Relaxed structures: P4/mmm CoPt(001) on F-43m GaSb(100)

5 cells of CoPt(001) on 2 of GaSb(100), with [2-10] along [001]; the film is strained by +2.3% and +2.3% in the plane and −2.5% along its normal. The learned potential PET-MAD placed the film on the substrate, for up to three pairs of terminations. DFT then relaxed up to 6 Å on each side of the interface, with the rest of the substrate held and the rest of the film rigid, and the same atoms of each slab alone.

The interface (20 Co, 16 Ga, 20 Pt and 16 Sb atoms), relaxed in r2SCAN+rVV10:
72
Lattice="4.3202 4.3202 0 -4.3202 4.3202 0 0 0 50.4" pbc="T T F"
Sb 2.071 4.321 6.526
Ga 2.164 2.728 8.511
Ga 2.168 5.904 8.514
Sb 0.003 2.159 9.934
Sb 0.004 6.491 9.931
Ga -4.298 4.324 11.486
Ga -0.023 4.326 11.475
Sb -2.16 4.32 13.015
Sb 2.16 4.32 13.015
Ga -2.16 2.16 14.542
Ga 2.16 2.16 14.542
Sb 0 2.16 16.07
Sb 0 6.48 16.07
Ga 0 0 17.597
Ga 0 4.32 17.597
Sb -2.16 4.32 19.125
Sb 2.16 4.32 19.125
Ga -2.16 2.16 20.652
Ga 2.16 2.16 20.652
Sb 0 2.16 22.18
Sb 0 6.48 22.18
Ga 0 0 23.707
Ga 0 4.32 23.707
Sb -2.16 4.32 25.234
Sb 2.16 4.32 25.234
Ga -1.865 6.465 26.747
Ga 1.867 6.495 26.75
Sb 0.001 2.145 27.627
Sb -0.001 6.473 28.767
Sb -2.156 4.31 29.579
Ga -0.651 0.809 29.771
Ga 0.658 3.485 29.767
Co -0.329 5.22 31.232
Co 0.339 7.711 31.232
Co 1.288 1.709 31.335
Co -1.279 2.588 31.334
Co 2.162 4.303 31.37
Pt -2.156 4.306 33.041
Pt -0.42 0.829 33.059
Pt 0.427 3.462 33.064
Pt 1.291 6.053 33.064
Pt -1.281 6.879 33.066
Co 1.285 1.704 34.878
Co -1.278 2.584 34.879
Co 2.166 4.308 34.872
Co -0.43 5.15 34.883
Co 0.44 7.78 34.882
Pt -0.427 0.848 36.684
Pt 0.437 3.44 36.684
Pt -2.155 4.304 36.684
Pt 1.301 6.032 36.684
Pt -1.291 6.896 36.684
Co 1.301 1.712 38.493
Co -1.291 2.576 38.493
Co 2.165 4.304 38.493
Co -0.427 5.168 38.493
Co 0.437 7.76 38.493
Pt -0.427 0.848 40.303
Pt 0.437 3.44 40.303
Pt -2.155 4.304 40.303
Pt 1.301 6.032 40.303
Pt -1.291 6.896 40.303
Co 1.301 1.712 42.112
Co -1.291 2.576 42.112
Co 2.165 4.304 42.112
Co -0.427 5.168 42.112
Co 0.437 7.76 42.112
Pt -0.427 0.848 43.922
Pt 0.437 3.44 43.922
Pt -2.155 4.304 43.922
Pt 1.301 6.032 43.922
Pt -1.291 6.896 43.922

The strained slab of P4/mmm CoPt(001) alone (20 Co and 20 Pt atoms), relaxed in r2SCAN+rVV10:
40
Lattice="4.3202 4.3202 0 -4.3202 4.3202 0 0 0 25.92" pbc="T T F"
Co 1.3 1.713 6.679
Co -1.292 2.577 6.679
Co 2.164 4.305 6.679
Co -0.428 5.169 6.679
Co 0.436 7.761 6.679
Pt -0.428 0.849 8.447
Pt 0.436 3.441 8.447
Pt -2.156 4.305 8.447
Pt 1.3 6.033 8.447
Pt -1.292 6.897 8.447
Co 1.3 1.713 10.24
Co -1.292 2.577 10.24
Co 2.164 4.305 10.24
Co -0.428 5.169 10.24
Co 0.436 7.761 10.24
Pt -0.428 0.849 12.055
Pt 0.436 3.441 12.055
Pt -2.156 4.305 12.055
Pt 1.3 6.033 12.055
Pt -1.292 6.897 12.055
Co 1.3 1.713 13.865
Co -1.292 2.577 13.865
Co 2.164 4.305 13.865
Co -0.428 5.169 13.865
Co 0.436 7.761 13.865
Pt -0.428 0.849 15.674
Pt 0.436 3.441 15.674
Pt -2.156 4.305 15.674
Pt 1.3 6.033 15.674
Pt -1.292 6.897 15.674
Co 1.3 1.713 17.484
Co -1.292 2.577 17.484
Co 2.164 4.305 17.484
Co -0.428 5.169 17.484
Co 0.436 7.761 17.484
Pt -0.428 0.849 19.293
Pt 0.436 3.441 19.293
Pt -2.156 4.305 19.293
Pt 1.3 6.033 19.293
Pt -1.292 6.897 19.293

The interface (20 Co, 16 Ga, 20 Pt and 16 Sb atoms), relaxed in r2SCAN+rVV10:
72
Lattice="4.3202 4.3202 0 -4.3202 4.3202 0 0 0 50.4" pbc="T T F"
Ga -4.312 4.32 7.119
Sb -1.821 4.32 7.234
Sb 1.836 4.323 7.238
Ga -2.161 2.16 8.844
Ga 2.159 2.159 8.841
Sb 0 2.151 10.415
Sb -0.001 6.491 10.415
Ga 0 0 11.934
Ga 0 4.32 11.934
Sb -2.16 4.32 13.461
Sb 2.16 4.32 13.461
Ga -2.16 2.16 14.989
Ga 2.16 2.16 14.989
Sb 0 2.16 16.516
Sb 0 6.48 16.516
Ga 0 0 18.044
Ga 0 4.32 18.044
Sb -2.16 4.32 19.571
Sb 2.16 4.32 19.571
Ga -2.16 2.16 21.099
Ga 2.16 2.16 21.099
Sb 0 2.16 22.626
Sb 0 6.48 22.626
Ga 0 0 24.153
Ga 0 4.32 24.153
Sb -2.159 4.364 25.573
Sb 2.161 4.239 25.74
Ga -2.206 2.215 27.07
Ga -1.975 6.353 27.333
Sb -0.015 2.329 28.532
Sb 0.403 7.713 28.904
Ga -0.592 5.075 29.142
Co -0.505 0.89 30.668
Co 0.383 3.46 30.725
Co -2.279 4.29 30.746
Co 1.254 5.99 30.686
Co -1.436 6.924 30.672
Pt 1.201 1.718 32.466
Pt -1.38 2.571 32.455
Pt 2.091 4.309 32.461
Pt -0.528 5.177 32.461
Pt 0.341 7.758 32.494
Co -0.506 0.851 34.29
Co 0.333 3.463 34.288
Co -2.234 4.314 34.287
Co 1.23 6.006 34.283
Co -1.388 6.909 34.281
Pt 1.216 1.717 36.096
Pt -1.377 2.581 36.096
Pt 2.08 4.309 36.096
Pt -0.513 5.173 36.096
Pt 0.351 7.766 36.096
Co -0.513 0.853 37.905
Co 0.351 3.445 37.905
Co -2.241 4.309 37.905
Co 1.215 6.037 37.905
Co -1.377 6.901 37.905
Pt 1.216 1.717 39.715
Pt -1.377 2.581 39.715
Pt 2.08 4.309 39.715
Pt -0.513 5.173 39.715
Pt 0.351 7.766 39.715
Co -0.513 0.853 41.524
Co 0.351 3.445 41.524
Co -2.241 4.309 41.524
Co 1.215 6.037 41.524
Co -1.377 6.901 41.524
Pt 1.216 1.717 43.334
Pt -1.377 2.581 43.334
Pt 2.08 4.309 43.334
Pt -0.513 5.173 43.334
Pt 0.351 7.766 43.334

The interface (20 Co, 16 Ga, 20 Pt and 16 Sb atoms), relaxed in r2SCAN+rVV10:
72
Lattice="4.3202 4.3202 0 -4.3202 4.3202 0 0 0 51.2" pbc="T T F"
Sb 2.071 4.321 6.566
Ga 2.164 2.728 8.551
Ga 2.168 5.904 8.554
Sb 0.003 2.159 9.974
Sb 0.004 6.491 9.971
Ga -4.298 4.324 11.526
Ga -0.023 4.326 11.515
Sb -2.16 4.32 13.055
Sb 2.16 4.32 13.055
Ga -2.16 2.16 14.582
Ga 2.16 2.16 14.582
Sb 0 2.16 16.11
Sb 0 6.48 16.11
Ga 0 0 17.637
Ga 0 4.32 17.637
Sb -2.16 4.32 19.165
Sb 2.16 4.32 19.165
Ga -2.16 2.16 20.692
Ga 2.16 2.16 20.692
Sb 0 2.16 22.219
Sb 0 6.48 22.219
Ga 0 0 23.747
Ga 0 4.32 23.747
Sb -2.16 4.32 25.274
Sb 2.16 4.32 25.274
Ga -2.095 6.46 26.771
Ga 2.119 6.508 26.819
Sb 0.03 2.04 28.276
Sb -0.021 6.316 28.399
Ga 3.801 4.194 29.846
Sb -1.898 4.453 30.162
Ga 0.899 3.553 30.316
Pt 2.518 4.465 31.946
Pt -0.961 2.685 31.981
Pt -0.081 5.327 31.98
Pt 0.756 7.873 32.043
Pt 1.632 1.84 32.056
Co -0.13 0.969 33.769
Co 0.742 3.6 33.768
Co -1.771 4.401 33.797
Co 1.629 6.143 33.776
Co -0.961 7.035 33.785
Pt 1.629 1.839 35.553
Pt -0.953 2.692 35.606
Pt -3.557 3.566 35.591
Pt 2.491 4.421 35.592
Pt -0.098 5.296 35.604
Co -0.098 0.971 37.392
Co 0.766 3.563 37.392
Co -1.826 4.427 37.392
Co 1.63 6.155 37.392
Co -0.962 7.019 37.392
Pt 1.63 1.835 39.202
Pt -0.962 2.699 39.202
Pt -3.554 3.563 39.202
Pt 2.494 4.427 39.202
Pt -0.098 5.291 39.202
Co -0.098 0.971 41.011
Co 0.766 3.563 41.011
Co -1.826 4.427 41.011
Co 1.63 6.155 41.011
Co -0.962 7.019 41.011
Pt 1.63 1.835 42.821
Pt -0.962 2.699 42.821
Pt -3.554 3.563 42.821
Pt 2.494 4.427 42.821
Pt -0.098 5.291 42.821
Co -0.098 0.971 44.63
Co 0.766 3.563 44.63
Co -1.826 4.427 44.63
Co 1.63 6.155 44.63
Co -0.962 7.019 44.63

The strained slab of P4/mmm CoPt(001) alone (20 Co and 20 Pt atoms), relaxed in r2SCAN+rVV10:
40
Lattice="4.3202 4.3202 0 -4.3202 4.3202 0 0 0 25.92" pbc="T T F"
Pt 1.63 1.832 6.69
Pt -0.963 2.696 6.69
Pt -3.555 3.56 6.69
Pt 2.494 4.425 6.69
Pt -0.098 5.288 6.69
Co -0.098 0.968 8.388
Co 0.766 3.56 8.388
Co -1.827 4.424 8.388
Co 1.63 6.152 8.388
Co -0.962 7.016 8.388
Pt 1.63 1.832 10.283
Pt -0.963 2.696 10.283
Pt -3.555 3.56 10.283
Pt 2.494 4.424 10.283
Pt -0.099 5.288 10.283
Co -0.099 0.968 12.055
Co 0.765 3.56 12.055
Co -1.827 4.424 12.055
Co 1.63 6.152 12.055
Co -0.963 7.016 12.055
Pt 1.629 1.832 13.865
Pt -0.963 2.696 13.865
Pt -3.555 3.56 13.865
Pt 2.494 4.424 13.865
Pt -0.099 5.288 13.865
Co -0.099 0.968 15.674
Co 0.765 3.56 15.674
Co -1.827 4.424 15.674
Co 1.63 6.152 15.674
Co -0.963 7.016 15.674
Pt 1.629 1.832 17.484
Pt -0.963 2.696 17.484
Pt -3.555 3.56 17.484
Pt 2.494 4.424 17.484
Pt -0.099 5.288 17.484
Co -0.099 0.968 19.293
Co 0.765 3.56 19.293
Co -1.827 4.424 19.293
Co 1.63 6.152 19.293
Co -0.963 7.016 19.293
